Relaxed structures: Cd(0001) on SrMoO4(001) (scheelite structure)

The metal film is strained to fit the substrate, and the learned potential PET-MAD placed it. DFT then relaxed the substrate's upper half and the film's two nearest planes, with the rest of the film rigid.

The interface (56 Cd, 16 Mo, 64 O and 16 Sr atoms), relaxed in r2SCAN+rVV10:
152
Lattice="5.3847 0 0 0 21.5386 0 0 0 32.7415" pbc="T T F"
O 4.562 1.513 5.5
O 0.825 3.875 5.501
O 4.562 6.898 5.5
O 0.825 9.26 5.501
O 4.562 12.282 5.5
O 0.825 14.645 5.501
O 4.562 17.667 5.5
O 0.825 20.029 5.501
Sr 2.694 0 6.461
Mo 0.002 2.693 6.497
Sr 2.694 5.385 6.461
Mo 0.002 8.078 6.497
Sr 2.694 10.77 6.461
Mo 0.002 13.463 6.497
Sr 2.694 16.154 6.461
Mo 0.002 18.847 6.497
O 1.297 1.846 7.415
O 4.092 3.539 7.417
O 1.297 7.231 7.415
O 4.092 8.924 7.417
O 1.297 12.615 7.415
O 4.092 14.309 7.417
O 1.297 18 7.415
O 4.092 19.693 7.417
O 4.119 0.786 8.418
O 1.269 4.599 8.419
O 4.119 6.171 8.418
O 1.269 9.984 8.419
O 4.119 11.555 8.418
O 1.269 15.368 8.419
O 4.119 16.94 8.418
O 1.269 20.753 8.419
Mo 0.001 -0.001 9.388
Sr 2.693 2.692 9.389
Mo 0.001 5.384 9.388
Sr 2.693 8.077 9.389
Mo 0.001 10.769 9.388
Sr 2.693 13.461 9.389
Mo 0.001 16.154 9.388
Sr 2.693 18.846 9.389
O 0.755 1.272 10.367
O 4.629 4.112 10.367
O 0.755 6.657 10.367
O 4.629 9.497 10.367
O 0.755 12.041 10.367
O 4.629 14.882 10.367
O 0.755 17.426 10.367
O 4.629 20.267 10.367
O 3.448 1.25 11.435
O 1.941 4.134 11.427
O 3.457 6.628 11.42
O 1.935 9.521 11.406
O 3.456 12.013 11.404
O 1.932 14.908 11.416
O 3.446 17.406 11.422
O 1.936 20.291 11.434
Mo 2.694 0 12.437
Sr 0.007 2.692 12.385
Mo 2.703 5.382 12.426
Sr 0.011 8.077 12.37
Mo 2.698 10.768 12.407
Sr 5.383 13.462 12.368
Mo 2.688 16.154 12.42
Sr 5.381 18.843 12.383
O 1.431 0.801 13.406
O 3.97 4.583 13.393
O 1.443 6.196 13.386
O 3.962 9.961 13.368
O 1.435 11.579 13.365
O 3.949 15.344 13.379
O 1.421 16.95 13.389
O 3.958 20.733 13.399
O 1.419 3.57 14.343
O 4.013 7.236 14.344
O 1.417 8.949 14.324
O 3.987 12.602 14.32
O 1.377 14.294 14.349
O 3.976 17.97 14.342
O 3.995 1.83 14.36
O 1.387 19.689 14.364
Mo 2.71 2.713 15.25
Mo 2.72 8.11 15.234
Mo 2.684 13.435 15.235
Sr 0.009 10.779 15.339
Mo 2.68 18.816 15.252
Sr 0.023 5.416 15.375
Sr 5.372 16.123 15.368
Sr 0.003 21.53 15.393
O 1.873 1.575 16.299
O 3.543 3.874 16.279
O 1.907 6.955 16.271
O 3.533 9.29 16.258
O 1.895 12.24 16.257
O 3.486 14.604 16.264
O 1.865 17.642 16.286
O 3.503 19.969 16.287
Cd 1.46 2.071 18.922
Cd 4.146 3.64 18.906
Cd 4.129 9.762 18.923
Cd 1.526 17.5 18.889
Cd 1.415 8.259 19.049
Cd 1.494 11.363 18.964
Cd 4.206 19.045 19.004
Cd 4.166 0.588 19.144
Cd 1.444 5.144 19.117
Cd 4.134 6.702 19.127
Cd 4.192 12.858 19.096
Cd 1.484 14.442 19.102
Cd 4.2 15.967 19.098
Cd 1.483 20.552 19.121
Cd 2.337 0.574 21.709
Cd 5.053 2.123 21.719
Cd 2.355 3.623 21.696
Cd 5.024 5.164 21.746
Cd 2.322 6.72 21.707
Cd 5.029 8.268 21.724
Cd 2.351 9.804 21.684
Cd 5.048 11.318 21.732
Cd 2.344 12.863 21.701
Cd 5.042 14.408 21.735
Cd 2.35 15.967 21.706
Cd 5.062 17.499 21.729
Cd 2.357 19.01 21.701
Cd 5.038 20.559 21.743
Cd 4.173 0.564 24.357
Cd 1.481 2.103 24.357
Cd 4.173 3.641 24.357
Cd 1.481 5.18 24.357
Cd 4.173 6.718 24.357
Cd 1.481 8.257 24.357
Cd 4.173 9.795 24.357
Cd 1.481 11.334 24.357
Cd 4.173 12.872 24.357
Cd 1.481 14.411 24.357
Cd 4.173 15.949 24.357
Cd 1.481 17.488 24.357
Cd 4.173 19.026 24.357
Cd 1.481 20.564 24.357
Cd 2.378 0.564 27.142
Cd 5.071 2.103 27.142
Cd 2.378 3.641 27.142
Cd 5.071 5.18 27.142
Cd 2.378 6.718 27.142
Cd 5.071 8.257 27.142
Cd 2.378 9.795 27.142
Cd 5.071 11.334 27.142
Cd 2.378 12.872 27.142
Cd 5.071 14.411 27.142
Cd 2.378 15.949 27.142
Cd 5.071 17.488 27.142
Cd 2.378 19.026 27.142
Cd 5.071 20.564 27.142

The strained film alone (56 Cd atoms), relaxed in r2SCAN+rVV10:
56
Lattice="5.3847 0 0 0 21.5386 0 0 0 32.7415" pbc="T T F"
Cd 1.468 2.098 19.046
Cd 4.158 3.637 19.049
Cd 4.161 9.796 19.039
Cd 1.474 11.339 19.043
Cd 1.505 17.49 19.037
Cd 4.166 0.557 19.08
Cd 1.46 5.18 19.075
Cd 4.153 6.721 19.087
Cd 1.46 8.258 19.059
Cd 4.164 12.878 19.066
Cd 1.475 14.413 19.083
Cd 4.186 15.947 19.071
Cd 4.191 19.023 19.063
Cd 1.48 20.561 19.084
Cd 2.351 0.567 21.719
Cd 5.039 2.103 21.729
Cd 2.34 3.64 21.723
Cd 5.032 5.175 21.736
Cd 2.339 6.716 21.717
Cd 5.037 8.256 21.729
Cd 2.345 9.794 21.722
Cd 5.039 11.328 21.729
Cd 2.347 12.867 21.72
Cd 5.043 14.407 21.731
Cd 2.354 15.953 21.719
Cd 5.054 17.488 21.733
Cd 2.357 19.027 21.727
Cd 5.047 20.566 21.737
Cd 4.173 0.564 24.357
Cd 1.481 2.103 24.357
Cd 4.173 3.641 24.357
Cd 1.481 5.18 24.357
Cd 4.173 6.718 24.357
Cd 1.481 8.257 24.357
Cd 4.173 9.795 24.357
Cd 1.481 11.334 24.357
Cd 4.173 12.872 24.357
Cd 1.481 14.411 24.357
Cd 4.173 15.949 24.357
Cd 1.481 17.488 24.357
Cd 4.173 19.026 24.357
Cd 1.481 20.564 24.357
Cd 2.378 0.564 27.142
Cd 5.071 2.103 27.142
Cd 2.378 3.641 27.142
Cd 5.071 5.18 27.142
Cd 2.378 6.718 27.142
Cd 5.071 8.257 27.142
Cd 2.378 9.795 27.142
Cd 5.071 11.334 27.142
Cd 2.378 12.872 27.142
Cd 5.071 14.411 27.142
Cd 2.378 15.949 27.142
Cd 5.071 17.488 27.142
Cd 2.378 19.026 27.142
Cd 5.071 20.564 27.142

The substrate's slab alone (16 Mo, 64 O and 16 Sr atoms), relaxed in r2SCAN+rVV10:
96
Lattice="5.3847 0 0 0 21.5386 0 0 0 32.7415" pbc="T T F"
O 4.562 1.513 5.5
O 0.825 3.875 5.501
O 4.562 6.898 5.5
O 0.825 9.26 5.501
O 4.562 12.282 5.5
O 0.825 14.645 5.501
O 4.562 17.667 5.5
O 0.825 20.029 5.501
Sr 2.694 0 6.461
Mo 0.002 2.693 6.497
Sr 2.694 5.385 6.461
Mo 0.002 8.078 6.497
Sr 2.694 10.77 6.461
Mo 0.002 13.463 6.497
Sr 2.694 16.154 6.461
Mo 0.002 18.847 6.497
O 1.297 1.846 7.415
O 4.092 3.539 7.417
O 1.297 7.231 7.415
O 4.092 8.924 7.417
O 1.297 12.615 7.415
O 4.092 14.309 7.417
O 1.297 18 7.415
O 4.092 19.693 7.417
O 4.119 0.786 8.418
O 1.269 4.599 8.419
O 4.119 6.171 8.418
O 1.269 9.984 8.419
O 4.119 11.555 8.418
O 1.269 15.368 8.419
O 4.119 16.94 8.418
O 1.269 20.753 8.419
Mo 0.001 -0.001 9.388
Sr 2.693 2.692 9.389
Mo 0.001 5.384 9.388
Sr 2.693 8.077 9.389
Mo 0.001 10.769 9.388
Sr 2.693 13.461 9.389
Mo 0.001 16.154 9.388
Sr 2.693 18.846 9.389
O 0.755 1.272 10.367
O 4.629 4.112 10.367
O 0.755 6.657 10.367
O 4.629 9.497 10.367
O 0.755 12.041 10.367
O 4.629 14.882 10.367
O 0.755 17.426 10.367
O 4.629 20.267 10.367
O 3.453 1.25 11.398
O 1.932 4.134 11.397
O 3.453 6.635 11.398
O 1.932 9.519 11.397
O 3.453 12.02 11.398
O 1.932 14.904 11.397
O 3.453 17.404 11.398
O 1.932 20.288 11.397
Mo 2.693 -0.001 12.394
Sr 0 2.692 12.368
Mo 2.693 5.384 12.394
Sr 0 8.076 12.368
Mo 2.693 10.769 12.394
Sr 0 13.461 12.368
Mo 2.693 16.153 12.394
Sr 0 18.846 12.368
O 1.425 0.8 13.353
O 3.962 4.584 13.352
O 1.425 6.184 13.353
O 3.962 9.969 13.352
O 1.425 11.569 13.353
O 3.962 15.353 13.352
O 1.425 16.954 13.353
O 3.962 20.738 13.352
O 3.984 1.836 14.338
O 1.403 3.548 14.336
O 3.984 7.221 14.338
O 1.403 8.933 14.336
O 3.984 12.605 14.338
O 1.403 14.317 14.336
O 3.984 17.99 14.338
O 1.403 19.702 14.336
Sr 0.001 0 15.302
Mo 2.693 2.693 15.255
Sr 0.001 5.384 15.302
Mo 2.693 8.077 15.255
Sr 0.001 10.769 15.302
Mo 2.693 13.462 15.255
Sr 0.001 16.154 15.302
Mo 2.693 18.847 15.255
O 1.863 1.52 16.255
O 3.521 3.867 16.255
O 1.863 6.905 16.255
O 3.521 9.252 16.255
O 1.863 12.289 16.255
O 3.521 14.636 16.255
O 1.863 17.674 16.255
O 3.521 20.021 16.255

The strained film alone (56 Cd atoms), relaxed in r2SCAN+rVV10:
56
Lattice="5.3847 0 0 0 21.5386 0 0 0 32.7415" pbc="T T F"
Cd 4.221 0.571 18.824
Cd 1.529 2.11 18.824
Cd 4.221 3.648 18.824
Cd 1.529 5.187 18.824
Cd 4.221 6.725 18.824
Cd 1.529 8.264 18.824
Cd 4.221 9.802 18.824
Cd 1.529 11.341 18.824
Cd 4.221 12.879 18.824
Cd 1.529 14.418 18.824
Cd 4.221 15.956 18.824
Cd 1.529 17.494 18.824
Cd 4.221 19.033 18.824
Cd 1.529 20.572 18.824
Cd 2.391 0.571 21.468
Cd 5.083 2.11 21.468
Cd 2.391 3.648 21.468
Cd 5.083 5.187 21.468
Cd 2.391 6.725 21.468
Cd 5.083 8.264 21.468
Cd 2.391 9.802 21.468
Cd 5.083 11.341 21.468
Cd 2.391 12.879 21.468
Cd 5.083 14.418 21.468
Cd 2.391 15.956 21.468
Cd 5.083 17.495 21.468
Cd 2.391 19.033 21.468
Cd 5.083 20.572 21.468
Cd 4.211 0.572 24.085
Cd 1.519 2.11 24.085
Cd 4.211 3.648 24.085
Cd 1.519 5.187 24.085
Cd 4.211 6.725 24.085
Cd 1.519 8.264 24.085
Cd 4.211 9.802 24.085
Cd 1.519 11.341 24.085
Cd 4.211 12.879 24.085
Cd 1.519 14.418 24.085
Cd 4.211 15.956 24.085
Cd 1.519 17.495 24.085
Cd 4.211 19.033 24.085
Cd 1.519 20.572 24.085
Cd 2.416 0.571 26.871
Cd 5.109 2.11 26.871
Cd 2.416 3.648 26.871
Cd 5.109 5.187 26.871
Cd 2.416 6.725 26.871
Cd 5.109 8.264 26.871
Cd 2.416 9.802 26.871
Cd 5.109 11.341 26.871
Cd 2.416 12.879 26.871
Cd 5.109 14.418 26.871
Cd 2.416 15.956 26.871
Cd 5.109 17.495 26.871
Cd 2.416 19.033 26.871
Cd 5.109 20.572 26.871
